Relaxed structures: P-43m Cu3TaTe4(100) on C2/m Ga2O3(100)

2 cells of Cu3TaTe4(100) on 4 of Ga2O3(100), with [010] along [010]; the film is strained by +2.9% and −1.7% in the plane and −0.3% along its normal. The learned potential PET-MAD placed the film on the substrate, for up to three pairs of terminations. DFT then relaxed up to 6 Å on each side of the interface, with the rest of the substrate held and the rest of the film rigid, and the same atoms of each slab alone.

The strained slab of P-43m Cu3TaTe4(100) alone (24 Cu, 8 Ta and 32 Te atoms), relaxed in r2SCAN+rVV10:
64
Lattice="6.0793 0 0 0 11.6139 0 0 0 35.84" pbc="T T F"
Cu 3.057 2.956 6.508
Te 4.616 7.3 7.543
Te 1.516 10.233 7.533
Te 4.662 1.406 7.577
Te 1.465 4.52 7.576
Cu 3.008 0.042 9.082
Cu 0.027 2.966 9.094
Ta 3.065 2.964 9.128
Cu 3.109 5.878 9.083
Cu 0.027 8.776 9.088
Ta 3.064 8.77 9.058
Te 1.492 1.462 10.624
Te 4.635 4.467 10.626
Te 1.507 7.261 10.61
Te 4.616 10.284 10.61
Cu 3.058 2.969 12.033
Cu 3.058 8.776 12.033
Te 4.622 1.456 13.454
Te 1.49 4.479 13.451
Te 4.622 7.263 13.454
Te 1.49 10.286 13.451
Cu 3.051 0.065 14.978
Cu 0.02 2.967 14.971
Ta 3.057 2.969 14.971
Cu 3.051 5.872 14.978
Cu 0.02 8.774 14.971
Ta 3.057 8.775 14.971
Te 1.494 1.467 16.499
Te 4.62 4.472 16.494
Te 1.494 7.274 16.499
Te 4.62 10.279 16.494
Cu 3.058 2.969 17.92
Cu 3.058 8.776 17.92
Te 4.622 1.456 19.341
Te 1.49 4.479 19.338
Te 4.622 7.263 19.341
Te 1.49 10.286 19.338
Cu 3.051 0.065 20.865
Cu 0.02 2.967 20.858
Ta 3.057 2.969 20.858
Cu 3.051 5.872 20.865
Cu 0.02 8.774 20.858
Ta 3.057 8.775 20.858
Te 1.494 1.467 22.386
Te 4.62 4.472 22.382
Te 1.494 7.274 22.386
Te 4.62 10.279 22.382
Cu 3.058 2.969 23.807
Cu 3.058 8.776 23.807
Te 4.61 1.454 25.23
Te 1.498 4.478 25.227
Te 4.626 7.268 25.214
Te 1.481 10.281 25.21
Cu 0.018 8.774 26.738
Ta 3.055 8.776 26.709
Cu 3.003 0.077 26.756
Cu 0.019 2.963 26.75
Ta 3.055 2.969 26.778
Cu 3.099 5.858 26.756
Te 1.509 1.504 28.303
Te 4.607 4.437 28.295
Te 1.454 7.22 28.262
Te 4.655 10.331 28.261
Cu 3.053 8.777 29.332
